Relaxed structures from a DFT study of the Si vacancy at the C core of the basal 30° Shockley partial in SiC (P63mc)

They can include metastable forms and reference structures, such as a clean host or a free molecule. Learned potentials proposed many of the starting structures, and made any amorphous part.

The defect in the dipole's cell (C448Si447, charge -1, net moment 1 μB), relaxed in r2SCAN:
895
Lattice="19.1785 -20.1684 -0.681 18.2296 20.1684 0.7312 0 0 12.3107" pbc="T T T"
C 15.357 -0.322 0.037
C 19.048 -2.831 0.149
Si 20.814 -2.199 0.126
C 17.269 -17.956 0.192
Si 20.84 -17.336 0.196
C 20.89 -15.444 0.249
C 20.893 -5.353 0.237
Si 19.099 -4.725 0.222
C 13.703 -2.815 0.225
C 24.431 -2.803 0.181
Si 15.463 -2.205 0.166
Si 26.207 -2.14 0.195
C 15.553 -15.43 0.285
Si 19.116 -14.809 0.259
C 19.141 -12.912 0.289
C 24.502 -12.932 0.315
Si 15.584 -12.279 0.322
Si 20.928 -12.292 0.29
C 15.589 -10.393 0.32
C 20.932 -10.399 0.3
Si 17.365 -9.764 0.299
Si 22.715 -9.768 0.321
C 17.354 -7.87 0.279
C 22.704 -7.865 0.315
Si 15.572 -7.242 0.294
Si 20.915 -7.245 0.28
C 15.546 -5.356 0.261
Si 13.76 -4.716 0.291
Si 24.471 -4.7 0.276
C 13.805 -12.896 0.362
C 10.257 -10.38 0.426
C 26.289 -10.413 0.384
Si 12.035 -9.756 0.373
C 12.029 -7.874 0.353
Si 10.253 -7.254 0.412
Si 26.284 -7.22 0.391
C 10.249 -5.38 0.419
C 26.279 -5.306 0.357
C 10.218 -0.454 0.417
Si 28.072 -9.78 0.45
C 28.066 -7.865 0.476
Si 8.474 -4.769 0.513
Si 29.892 -4.704 0.543
Si 10.221 -2.237 0.454
C 31.67 -5.355 0.597
C 8.47 -2.906 0.577
C 29.937 -2.805 0.603
C 3.209 -2.848 0.673
Si 4.99 -2.225 0.662
Si 31.751 -2.193 0.69
Si 8.644 0.249 0.731
C 5.075 -0.333 0.75
C 31.878 -0.297 0.837
Si 3.33 0.307 0.777
Si 35.42 0.321 0.839
Si 30.142 0.345 0.91
C 3.429 2.198 0.874
Si 7.048 2.786 0.948
C 8.82 2.134 1.012
C 30.203 2.244 1.025
Si 33.74 2.848 0.961
C 7.085 4.684 1.001
Si 5.306 5.332 0.967
Si 7.115 7.847 1.04
Si 28.482 2.975 1.141
Si 10.7 5.277 1.123
Si 32.018 5.381 1.068
C 10.692 7.198 1.124
C 28.493 4.832 1.162
Si 26.713 5.426 1.239
C 26.711 7.303 1.231
Si 12.473 7.839 1.204
Si 28.489 7.915 1.171
C 12.465 9.744 1.215
Si 24.927 10.405 1.229
C 24.926 12.283 1.226
Si 12.47 12.916 1.248
C 25.002 2.253 1.313
Si 12.529 2.772 1.349
C 12.504 4.676 1.258
C 23.187 4.754 1.32
Si 16.081 5.348 1.324
Si 21.408 5.373 1.34
C 16.055 7.245 1.282
C 21.387 7.265 1.308
Si 17.829 7.875 1.303
Si 23.156 7.899 1.284
C 17.818 9.764 1.292
C 23.15 9.777 1.267
Si 14.247 10.383 1.261
Si 19.596 10.398 1.293
C 14.251 12.286 1.282
C 19.6 12.291 1.302
Si 17.825 12.913 1.31
Si 23.156 12.909 1.274
C 17.848 14.802 1.342
C 23.166 14.788 1.308
Si 16.077 15.436 1.34
Si 21.405 15.43 1.342
Si 25.075 0.352 1.434
C 14.355 2.192 1.418
C 19.713 2.216 1.423
Si 17.924 2.836 1.421
Si 23.228 2.866 1.368
C 17.871 4.726 1.354
C 16.127 17.332 1.402
Si 17.918 17.962 1.42
C 23.345 -0.299 1.521
Si 19.8 0.32 1.522
C 17.999 19.858 1.497
C 12.732 -0.346 1.65
C 18.047 -0.318 1.553
Si 14.469 0.297 1.583
C 19.931 -17.959 1.721
Si 18.168 -17.328 1.74
C 16.378 -2.835 1.711
C 21.728 -2.824 1.688
Si 18.137 -2.206 1.671
Si 23.499 -2.184 1.684
C 18.216 -15.437 1.793
Si 16.447 -14.801 1.823
Si 21.793 -14.816 1.799
C 21.818 -12.917 1.829
Si 18.252 -12.286 1.833
C 18.258 -10.397 1.837
Si 20.037 -9.767 1.836
C 14.694 -7.873 1.843
C 20.027 -7.87 1.821
Si 18.242 -7.247 1.811
C 18.218 -5.359 1.773
C 23.579 -5.338 1.816
Si 16.429 -4.727 1.782
Si 21.779 -4.719 1.771
C 27.205 -2.725 1.815
Si 12.828 -2.216 1.792
C 16.47 -12.907 1.852
Si 12.923 -12.264 1.912
Si 23.608 -12.299 1.851
C 12.926 -10.387 1.904
C 23.61 -10.401 1.868
Si 14.701 -9.761 1.864
Si 25.395 -9.769 1.913
C 25.387 -7.855 1.919
Si 12.915 -7.25 1.879
Si 23.596 -7.235 1.859
C 12.901 -5.371 1.859
Si 27.189 -4.66 1.903
Si 9.365 -9.761 1.973
C 9.362 -7.885 1.959
Si 7.586 -7.27 2.026
Si 28.964 -7.232 2.034
Si 11.121 -4.754 1.955
C 11.091 -2.875 1.986
C 7.589 -5.402 2.055
C 28.973 -5.324 2.051
Si 5.83 -4.75 2.114
Si 7.638 -2.246 2.142
Si 29.05 -2.162 2.143
Si 32.578 -4.726 2.16
C 5.854 -2.862 2.18
C 32.628 -2.827 2.228
Si 2.341 -2.21 2.221
Si 34.428 -2.202 2.268
C 7.729 -0.358 2.264
C 2.416 -0.315 2.296
Si 0.666 0.318 2.318
Si 5.985 0.287 2.308
Si 27.636 0.551 2.346
C 34.518 -0.306 2.367
Si 32.761 0.33 2.402
Si 4.34 2.82 2.436
C 29.273 -0.294 2.454
C 6.109 2.178 2.454
C 32.845 2.222 2.496
C 4.391 4.713 2.49
Si 9.774 2.717 2.618
Si 31.093 2.865 2.566
C 9.793 4.641 2.631
C 31.126 4.755 2.614
Si 8.003 5.3 2.562
C 8.009 7.214 2.587
C 27.623 2.37 2.704
Si 29.372 5.425 2.693
C 29.377 7.303 2.702
Si 9.795 7.836 2.653
C 9.788 9.745 2.68
Si 11.57 10.382 2.745
Si 25.855 2.92 2.823
C 25.831 4.793 2.796
Si 13.399 5.322 2.796
Si 24.058 5.399 2.843
C 13.379 7.226 2.759
C 18.724 7.255 2.848
C 24.046 7.284 2.82
Si 15.156 7.862 2.809
Si 20.496 7.884 2.845
Si 25.82 7.91 2.777
C 15.144 9.756 2.806
C 20.486 9.77 2.83
C 25.817 9.783 2.759
Si 16.925 10.392 2.829
Si 22.262 10.403 2.811
C 11.568 12.293 2.772
C 16.929 12.289 2.844
C 22.264 12.289 2.815
Si 15.15 12.911 2.831
Si 20.493 12.914 2.842
C 11.607 2.133 2.886
C 22.363 2.23 2.926
Si 15.247 2.823 2.941
Si 20.583 2.847 2.947
C 15.199 4.714 2.864
C 20.533 4.736 2.89
Si 18.75 5.361 2.885
C 15.174 14.804 2.863
C 20.51 14.799 2.874
Si 18.744 15.434 2.891
C 18.787 17.328 2.949
C 26.055 -0.249 2.988
Si 22.446 0.334 3.039
C 17.05 2.21 2.97
C 15.423 -0.326 3.121
C 20.7 -0.311 3.081
Si 17.158 0.314 3.08
C 19.044 -2.831 3.227
Si 15.491 -2.211 3.248
Si 20.81 -2.199 3.204
Si 11.776 0.244 3.232
C 17.269 -17.955 3.27
Si 20.834 -17.333 3.275
C 20.886 -15.442 3.329
Si 19.114 -14.807 3.338
C 15.561 -5.367 3.34
C 20.892 -5.354 3.316
Si 19.097 -4.725 3.301
C 13.748 -2.855 3.323
C 24.447 -2.79 3.258
Si 26.235 -2.12 3.278
C 15.553 -15.43 3.362
C 13.806 -12.896 3.44
C 19.14 -12.911 3.368
C 24.501 -12.929 3.392
Si 15.585 -12.281 3.4
Si 20.926 -12.291 3.369
C 15.591 -10.397 3.398
C 20.931 -10.399 3.379
Si 17.368 -9.766 3.377
Si 22.714 -9.768 3.401
C 12.034 -7.88 3.431
C 17.36 -7.874 3.357
C 22.703 -7.866 3.394
Si 15.58 -7.25 3.372
Si 20.915 -7.245 3.359
C 26.281 -5.305 3.434
Si 13.781 -4.742 3.377
Si 24.477 -4.694 3.353
C 10.256 -10.379 3.505
C 26.289 -10.412 3.463
Si 12.037 -9.761 3.451
Si 28.072 -9.78 3.529
Si 10.25 -7.277 3.488
Si 26.284 -7.22 3.468
C 10.243 -5.417 3.498
C 28.066 -7.864 3.554
Si 8.472 -4.786 3.589
Si 29.891 -4.705 3.626
Si 10.231 -2.318 3.595
C 31.669 -5.355 3.675
C 8.468 -2.916 3.656
C 3.205 -2.848 3.745
C 29.933 -2.807 3.693
Si 4.984 -2.222 3.731
Si 31.746 -2.189 3.775
C 5.05 -0.329 3.817
Si 3.313 0.31 3.848
C 31.859 -0.294 3.933
Si 8.577 0.253 3.855
Si 35.421 0.322 3.917
Si 30.102 0.353 4.005
C 3.42 2.202 3.955
Si 7.035 2.794 4.028
Si 33.74 2.849 4.039
Si 5.302 5.336 4.045
C 10.214 -0.507 4.145
C 8.81 2.132 4.093
C 30.206 2.242 4.109
C 7.083 4.689 4.079
Si 32.019 5.381 4.146
Si 7.114 7.85 4.12
Si 28.476 2.931 4.228
C 28.488 4.807 4.244
Si 10.704 5.284 4.198
C 10.694 7.202 4.202
Si 28.488 7.917 4.25
C 12.509 4.681 4.326
Si 26.715 5.42 4.317
C 26.711 7.299 4.309
Si 12.475 7.842 4.283
C 12.466 9.745 4.294
C 23.15 9.777 4.344
Si 14.248 10.384 4.339
Si 24.927 10.404 4.306
C 24.926 12.282 4.303
Si 12.47 12.916 4.326
Si 23.155 12.909 4.349
C 25.002 2.262 4.388
Si 12.54 2.785 4.411
Si 23.228 2.866 4.443
C 17.873 4.727 4.432
C 23.186 4.755 4.397
Si 16.083 5.349 4.4
Si 21.408 5.374 4.417
C 16.056 7.245 4.359
C 21.387 7.265 4.385
Si 17.83 7.875 4.38
Si 23.156 7.898 4.361
C 17.818 9.764 4.37
Si 19.596 10.398 4.371
C 14.251 12.286 4.36
C 19.6 12.29 4.38
Si 17.825 12.913 4.388
C 17.847 14.802 4.42
C 23.165 14.789 4.38
Si 16.077 15.435 4.418
Si 21.403 15.43 4.418
Si 25.113 0.369 4.495
C 14.368 2.195 4.486
C 19.716 2.217 4.501
Si 17.928 2.838 4.496
C 16.127 17.332 4.479
Si 17.917 17.963 4.498
C 18.057 -0.317 4.643
C 23.364 -0.29 4.582
Si 14.538 0.301 4.642
Si 19.805 0.321 4.606
C 17.999 19.859 4.577
C 12.844 -0.354 4.736
C 19.931 -17.96 4.802
Si 18.167 -17.328 4.819
Si 21.78 -4.718 4.847
C 16.383 -2.836 4.802
C 21.731 -2.821 4.763
Si 18.142 -2.205 4.756
Si 23.503 -2.176 4.757
C 18.215 -15.437 4.872
Si 16.447 -14.801 4.902
Si 21.793 -14.815 4.878
C 16.469 -12.907 4.932
C 21.819 -12.917 4.907
Si 18.252 -12.286 4.912
Si 23.61 -12.302 4.931
C 18.257 -10.398 4.917
C 23.611 -10.403 4.948
Si 14.705 -9.766 4.943
Si 20.037 -9.768 4.915
C 14.703 -7.883 4.921
C 20.027 -7.871 4.9
Si 18.242 -7.247 4.891
Si 23.597 -7.236 4.936
C 12.926 -5.401 4.943
C 18.219 -5.36 4.854
C 23.58 -5.339 4.891
Si 16.431 -4.727 4.865
C 27.196 -2.735 4.896
Si 12.867 -2.243 4.87
Si 12.924 -12.264 4.99
C 12.927 -10.386 4.983
Si 25.396 -9.771 4.993
C 9.363 -7.883 5.045
C 25.388 -7.856 4.998
Si 12.928 -7.268 4.959
Si 11.148 -4.824 5.021
Si 27.186 -4.663 4.981
C 11.164 -3 5.028
Si 9.365 -9.761 5.055
Si 7.585 -7.273 5.104
Si 28.964 -7.234 5.112
C 7.583 -5.405 5.13
C 28.971 -5.328 5.13
Si 5.823 -4.756 5.189
Si 32.579 -4.727 5.237
C 5.833 -2.873 5.25
Si 7.597 -2.254 5.207
Si 29.02 -2.15 5.222
C 32.633 -2.83 5.304
Si 2.344 -2.21 5.3
Si 34.43 -2.202 5.345
C 7.608 -0.366 5.315
C 2.424 -0.315 5.382
C 34.525 -0.306 5.442
Si 0.668 0.317 5.4
Si 5.923 0.294 5.382
C 29.161 -0.263 5.515
Si 32.773 0.332 5.471
C 6.101 2.18 5.533
Si 4.336 2.824 5.515
C 32.849 2.223 5.573
Si 31.097 2.867 5.64
C 4.391 4.715 5.569
Si 8.01 5.294 5.639
Si 9.804 2.723 5.688
C 9.803 4.638 5.705
C 31.128 4.757 5.691
C 8.012 7.208 5.664
Si 9.797 7.831 5.734
C 27.594 2.374 5.777
Si 29.373 5.428 5.763
C 13.377 7.218 5.839
C 29.378 7.304 5.777
C 9.789 9.742 5.759
C 25.817 9.783 5.837
Si 11.57 10.381 5.824
C 10.247 -0.509 5.899
C 11.649 2.16 5.949
Si 25.84 2.931 5.898
C 15.202 4.714 5.941
C 25.825 4.8 5.876
Si 13.4 5.311 5.877
Si 24.054 5.403 5.921
C 18.725 7.255 5.926
C 24.044 7.286 5.898
Si 15.155 7.859 5.887
Si 20.496 7.884 5.923
Si 25.819 7.909 5.854
C 15.143 9.754 5.884
C 20.486 9.77 5.908
Si 16.924 10.391 5.907
Si 22.262 10.403 5.888
C 11.568 12.292 5.85
C 16.929 12.288 5.921
C 22.265 12.29 5.892
Si 15.15 12.91 5.909
Si 20.493 12.914 5.919
C 15.175 14.803 5.941
C 25.949 -0.286 6.044
C 17.055 2.21 6.045
C 22.367 2.23 6.004
Si 15.257 2.826 6.013
Si 20.585 2.848 6.025
C 20.534 4.736 5.968
Si 18.751 5.361 5.964
C 20.511 14.799 5.952
Si 18.745 15.434 5.969
C 18.788 17.329 6.027
Si 22.46 0.335 6.11
Si 27.59 0.555 6.14
C 15.418 -0.322 6.213
C 20.712 -0.311 6.16
Si 11.871 0.283 6.203
Si 17.16 0.316 6.168
C 17.268 -17.956 6.349
C 19.051 -2.831 6.307
C 24.431 -2.803 6.336
Si 15.488 -2.204 6.338
Si 20.816 -2.199 6.283
Si 26.207 -2.14 6.35
Si 20.839 -17.336 6.355
C 15.552 -15.43 6.441
C 20.89 -15.445 6.407
Si 19.116 -14.809 6.417
C 19.142 -12.912 6.446
Si 20.928 -12.293 6.448
C 17.356 -7.871 6.437
Si 20.916 -7.245 6.437
C 15.552 -5.357 6.422
C 20.894 -5.354 6.394
Si 19.101 -4.725 6.38
Si 24.471 -4.7 6.431
C 13.727 -2.818 6.436
C 13.805 -12.896 6.519
C 24.507 -12.94 6.47
Si 15.584 -12.28 6.48
C 15.589 -10.395 6.48
C 20.932 -10.4 6.458
C 26.291 -10.419 6.542
Si 12.035 -9.759 6.531
Si 17.366 -9.764 6.456
Si 22.715 -9.77 6.48
C 12.03 -7.877 6.51
C 22.704 -7.866 6.472
Si 15.575 -7.244 6.451
Si 26.284 -7.22 6.547
C 26.279 -5.306 6.513
Si 13.768 -4.722 6.469
Si 10.244 -2.301 6.492
C 10.257 -10.381 6.584
Si 28.073 -9.783 6.608
C 28.066 -7.866 6.633
Si 10.251 -7.266 6.577
C 10.246 -5.394 6.585
Si 8.473 -4.78 6.654
Si 29.892 -4.704 6.699
C 8.479 -2.91 6.695
C 31.67 -5.356 6.753
C 3.207 -2.848 6.824
C 29.937 -2.805 6.758
Si 4.987 -2.225 6.81
Si 31.751 -2.193 6.846
Si 8.667 0.222 6.761
C 5.069 -0.335 6.917
Si 3.325 0.306 6.941
C 31.878 -0.297 6.992
Si 35.418 0.321 6.996
C 3.428 2.197 7.036
Si 30.142 0.345 7.065
C 8.86 2.082 7.147
Si 7.065 2.763 7.101
Si 33.74 2.848 7.118
Si 5.315 5.322 7.123
C 30.203 2.245 7.18
C 7.102 4.663 7.155
Si 32.018 5.381 7.225
Si 7.12 7.838 7.2
Si 28.482 2.975 7.296
C 28.493 4.831 7.318
Si 10.711 5.259 7.282
C 10.695 7.186 7.283
Si 28.488 7.914 7.328
C 12.513 4.66 7.416
Si 26.712 5.425 7.395
C 16.056 7.245 7.437
C 26.71 7.302 7.387
Si 12.474 7.837 7.362
Si 23.156 7.899 7.439
C 12.465 9.742 7.371
C 17.818 9.764 7.448
C 23.15 9.777 7.422
Si 14.247 10.382 7.417
Si 19.596 10.398 7.449
Si 24.926 10.404 7.385
C 14.251 12.285 7.438
C 24.926 12.283 7.382
Si 12.47 12.916 7.404
Si 23.155 12.908 7.428
C 25.003 2.253 7.469
Si 12.569 2.756 7.498
Si 23.228 2.866 7.525
C 17.873 4.727 7.51
C 23.187 4.754 7.476
Si 16.083 5.349 7.479
Si 21.408 5.373 7.496
C 21.387 7.265 7.464
Si 17.83 7.875 7.458
C 19.6 12.29 7.458
Si 17.825 12.912 7.466
C 17.847 14.802 7.498
C 23.166 14.788 7.46
Si 16.077 15.435 7.496
Si 21.404 15.429 7.496
Si 25.075 0.352 7.59
C 14.387 2.199 7.558
C 19.715 2.217 7.579
Si 17.926 2.838 7.576
C 16.126 17.332 7.558
Si 17.917 17.962 7.577
C 18.061 -0.317 7.722
C 23.346 -0.298 7.678
Si 14.501 0.316 7.724
Si 19.809 0.322 7.685
C 17.996 19.858 7.657
C 21.73 -2.823 7.845
Si 18.146 -2.204 7.834
Si 23.5 -2.183 7.841
C 19.932 -17.961 7.879
Si 18.168 -17.329 7.896
C 18.216 -15.438 7.95
C 18.219 -5.359 7.931
Si 16.432 -4.725 7.943
Si 21.78 -4.719 7.927
C 16.388 -2.834 7.88
C 12.7 -0.254 7.912
Si 16.448 -14.801 7.98
Si 21.802 -14.824 7.955
C 16.47 -12.907 8.01
C 21.824 -12.923 7.984
Si 18.252 -12.286 7.99
Si 23.615 -12.31 8.008
C 18.257 -10.397 7.994
C 23.612 -10.408 8.025
Si 14.698 -9.756 8.02
Si 20.037 -9.767 7.993
C 14.686 -7.864 7.999
C 20.026 -7.871 7.978
Si 12.904 -7.238 8.036
Si 18.242 -7.246 7.969
Si 23.597 -7.236 8.015
C 12.879 -5.348 8.021
C 23.58 -5.339 7.972
C 27.205 -2.725 7.97
Si 12.807 -2.166 7.978
Si 12.923 -12.263 8.069
C 12.925 -10.385 8.062
Si 9.365 -9.759 8.132
Si 25.396 -9.773 8.07
C 9.361 -7.883 8.122
C 25.387 -7.857 8.075
Si 11.098 -4.703 8.111
Si 27.189 -4.66 8.058
C 11.043 -2.763 8.12
Si 7.586 -7.266 8.181
Si 28.964 -7.233 8.189
C 7.59 -5.395 8.206
C 28.973 -5.325 8.206
Si 5.829 -4.753 8.265
Si 32.578 -4.726 8.316
C 5.853 -2.867 8.321
Si 7.638 -2.273 8.27
Si 29.05 -2.162 8.299
C 32.628 -2.828 8.384
Si 2.344 -2.212 8.377
Si 34.427 -2.202 8.424
C 7.827 -0.397 8.361
Si 6.046 0.265 8.448
C 2.418 -0.317 8.458
C 34.517 -0.306 8.523
Si 0.668 0.316 8.477
Si 27.636 0.551 8.502
C 29.273 -0.294 8.609
Si 32.76 0.33 8.558
C 6.143 2.15 8.607
Si 4.361 2.803 8.592
C 4.405 4.697 8.646
C 32.844 2.221 8.652
Si 31.093 2.865 8.721
Si 8.03 5.255 8.719
C 8.021 7.185 8.742
Si 9.845 2.6 8.771
C 9.831 4.566 8.787
C 31.126 4.755 8.769
Si 29.372 5.425 8.849
Si 9.799 7.825 8.81
C 9.789 9.738 8.835
C 27.623 2.37 8.859
C 13.379 7.219 8.916
C 29.377 7.303 8.859
Si 25.82 7.91 8.932
C 25.817 9.784 8.915
Si 11.569 10.379 8.901
C 11.568 12.291 8.927
C 11.755 1.934 9.048
Si 25.855 2.92 8.979
C 15.202 4.716 9.02
C 20.533 4.737 9.046
C 25.831 4.794 8.952
Si 13.4 5.313 8.955
Si 18.75 5.361 9.043
Si 24.058 5.4 8.999
C 18.724 7.255 9.004
C 24.046 7.284 8.976
Si 15.156 7.859 8.965
Si 20.496 7.885 9.001
C 15.143 9.753 8.962
C 20.486 9.77 8.986
Si 16.924 10.391 8.984
Si 22.262 10.403 8.966
C 16.929 12.288 8.999
C 22.265 12.29 8.97
Si 15.15 12.91 8.987
Si 20.493 12.914 8.997
C 15.174 14.804 9.019
C 20.511 14.799 9.03
Si 18.745 15.434 9.046
C 26.056 -0.248 9.144
C 17.05 2.21 9.125
C 22.362 2.23 9.083
Si 15.252 2.829 9.1
Si 20.582 2.848 9.104
C 18.789 17.328 9.105
C 20.703 -0.311 9.242
Si 17.148 0.315 9.239
Si 22.448 0.335 9.198
C 12.192 0.41 9.213
C 15.4 -0.321 9.275
C 17.269 -17.956 9.425
Si 20.843 -17.339 9.429
C 19.049 -2.831 9.387
C 24.448 -2.79 9.413
Si 15.479 -2.206 9.404
Si 20.813 -2.198 9.362
Si 26.235 -2.12 9.434
C 15.553 -15.43 9.518
C 20.892 -15.448 9.483
Si 19.118 -14.81 9.492
C 19.143 -12.913 9.523
C 24.513 -12.949 9.547
Si 20.929 -12.294 9.523
C 20.932 -10.401 9.534
Si 17.365 -9.763 9.532
C 17.354 -7.87 9.513
C 22.703 -7.867 9.549
Si 15.572 -7.242 9.527
Si 20.915 -7.245 9.515
C 15.549 -5.358 9.496
C 20.893 -5.354 9.472
Si 13.765 -4.723 9.535
Si 19.1 -4.725 9.458
Si 24.478 -4.694 9.508
C 13.725 -2.837 9.478
C 13.806 -12.895 9.596
Si 15.584 -12.278 9.556
C 15.588 -10.391 9.554
C 26.291 -10.42 9.616
Si 12.033 -9.754 9.607
Si 22.715 -9.77 9.555
C 12.026 -7.87 9.586
Si 10.249 -7.253 9.644
Si 26.285 -7.22 9.623
C 26.281 -5.306 9.589
C 10.256 -10.378 9.661
Si 28.073 -9.783 9.683
C 28.066 -7.866 9.709
C 10.237 -5.378 9.651
Si 8.467 -4.768 9.746
Si 10.129 -2.115 9.73
C 31.669 -5.356 9.83
Si 29.891 -4.705 9.781
C 8.435 -2.909 9.811
C 29.933 -2.807 9.848
C 3.214 -2.847 9.899
Si 4.999 -2.228 9.886
Si 31.745 -2.189 9.93
C 5.092 -0.338 9.959
Si 8.774 0.039 10.025
Si 3.34 0.303 9.998
C 31.858 -0.294 10.089
Si 35.421 0.321 10.073
C 3.434 2.193 10.107
Si 30.101 0.353 10.16
Si 7.097 2.715 10.181
Si 33.74 2.849 10.194
C 7.118 4.635 10.234
Si 5.325 5.307 10.199
C 8.917 1.997 10.251
C 30.206 2.242 10.264
Si 32.019 5.382 10.301
Si 7.122 7.836 10.273
Si 28.476 2.932 10.383
C 28.488 4.807 10.399
Si 10.708 5.258 10.356
C 10.694 7.186 10.356
Si 12.473 7.836 10.437
Si 28.488 7.918 10.405
C 12.464 9.741 10.449
C 25.002 2.262 10.543
C 12.506 4.655 10.475
Si 26.715 5.42 10.473
C 16.056 7.244 10.516
C 21.387 7.266 10.541
C 26.712 7.3 10.464
Si 17.83 7.874 10.536
Si 23.156 7.9 10.516
C 17.818 9.763 10.525
C 23.151 9.778 10.5
Si 14.247 10.382 10.494
Si 19.596 10.398 10.526
Si 24.927 10.407 10.462
C 14.25 12.285 10.516
C 19.6 12.29 10.535
C 24.927 12.286 10.459
Si 12.47 12.915 10.481
Si 17.825 12.912 10.543
Si 23.156 12.91 10.505
C 23.168 14.789 10.536
C 14.378 2.202 10.649
Si 12.557 2.749 10.578
Si 23.228 2.867 10.599
C 17.871 4.726 10.589
C 23.186 4.755 10.553
Si 16.081 5.347 10.56
Si 21.408 5.374 10.573
C 17.848 14.802 10.575
Si 16.078 15.435 10.573
Si 21.406 15.43 10.573
C 16.128 17.331 10.635
C 23.365 -0.29 10.738
C 12.659 -0.247 10.659
Si 25.114 0.369 10.651
C 19.711 2.216 10.658
Si 17.922 2.836 10.656
Si 17.919 17.962 10.654
C 17.999 19.857 10.733
C 18.044 -0.317 10.798
Si 14.457 0.317 10.767
Si 19.798 0.321 10.763
C 21.733 -2.821 10.92
Si 18.137 -2.205 10.909
Si 23.505 -2.176 10.913
C 19.934 -17.962 10.954
Si 18.17 -17.33 10.973
C 18.217 -15.439 11.026
Si 21.799 -14.82 11.03
Si 18.24 -7.246 11.045
C 18.216 -5.358 11.007
C 23.581 -5.339 11.046
Si 16.427 -4.724 11.018
Si 21.782 -4.718 11.003
C 16.376 -2.832 10.952
Si 12.796 -2.173 10.968
Si 16.448 -14.801 11.056
C 16.47 -12.906 11.086
C 21.822 -12.92 11.06
Si 12.923 -12.262 11.145
Si 18.252 -12.286 11.066
Si 23.613 -12.307 11.082
C 12.925 -10.383 11.137
C 18.257 -10.397 11.07
C 23.612 -10.406 11.1
Si 14.699 -9.757 11.098
Si 20.037 -9.767 11.069
Si 25.396 -9.772 11.145
C 14.689 -7.869 11.075
C 20.025 -7.871 11.054
Si 12.91 -7.244 11.113
Si 23.597 -7.236 11.09
C 12.89 -5.365 11.09
Si 27.187 -4.664 11.136
C 27.196 -2.735 11.051
Si 9.366 -9.755 11.208
C 9.364 -7.874 11.196
C 25.388 -7.856 11.151
Si 11.113 -4.73 11.166
C 11.077 -2.851 11.171
Si 7.586 -7.265 11.261
Si 28.964 -7.235 11.266
C 7.586 -5.397 11.291
C 28.971 -5.328 11.284
Si 5.824 -4.756 11.348
Si 32.58 -4.728 11.392
C 5.832 -2.877 11.415
Si 7.598 -2.261 11.392
Si 29.021 -2.15 11.378
C 32.633 -2.831 11.459
Si 2.35 -2.212 11.454
Si 34.43 -2.202 11.5
C 7.672 -0.388 11.491
C 2.435 -0.317 11.529
Si 5.975 0.277 11.526
C 34.524 -0.307 11.597
Si 0.675 0.315 11.551
Si 32.773 0.331 11.627
C 29.161 -0.263 11.67
C 6.122 2.164 11.683
C 32.848 2.222 11.728
Si 4.353 2.813 11.665
C 4.399 4.706 11.722
Si 31.097 2.867 11.795
C 31.128 4.756 11.846
Si 8.015 5.283 11.796
C 8.012 7.203 11.819
C 27.594 2.374 11.933
Si 9.812 2.692 11.859
C 9.8 4.625 11.861
Si 29.373 5.428 11.918
C 29.378 7.305 11.932
Si 9.796 7.829 11.885
C 9.788 9.741 11.912
C 25.825 4.801 12.031
Si 13.393 5.305 12.03
C 13.375 7.215 11.991
Si 15.153 7.857 12.042
Si 25.82 7.911 12.009
C 15.142 9.753 12.039
C 25.818 9.786 11.992
Si 11.569 10.381 11.978
Si 22.262 10.404 12.044
C 11.568 12.291 12.005
C 22.265 12.291 12.048
C 11.641 2.167 12.113
Si 25.84 2.931 12.053
C 15.197 4.712 12.1
C 20.534 4.736 12.123
Si 18.75 5.361 12.12
Si 24.055 5.403 12.076
C 18.725 7.255 12.081
C 24.045 7.287 12.053
Si 20.496 7.885 12.078
C 20.486 9.77 12.063
Si 16.924 10.39 12.062
C 16.929 12.287 12.077
Si 15.15 12.91 12.064
Si 20.493 12.914 12.075
C 15.175 14.803 12.096
C 20.513 14.8 12.107
Si 18.746 15.435 12.124
C 25.949 -0.286 12.199
C 17.044 2.208 12.207
C 22.365 2.23 12.159
Si 15.245 2.821 12.184
Si 20.583 2.847 12.181
C 18.792 17.329 12.182
C 20.709 -0.311 12.313
Si 11.761 0.286 12.327
Si 17.123 0.314 12.313
Si 22.458 0.335 12.264
Si 27.59 0.555 12.295
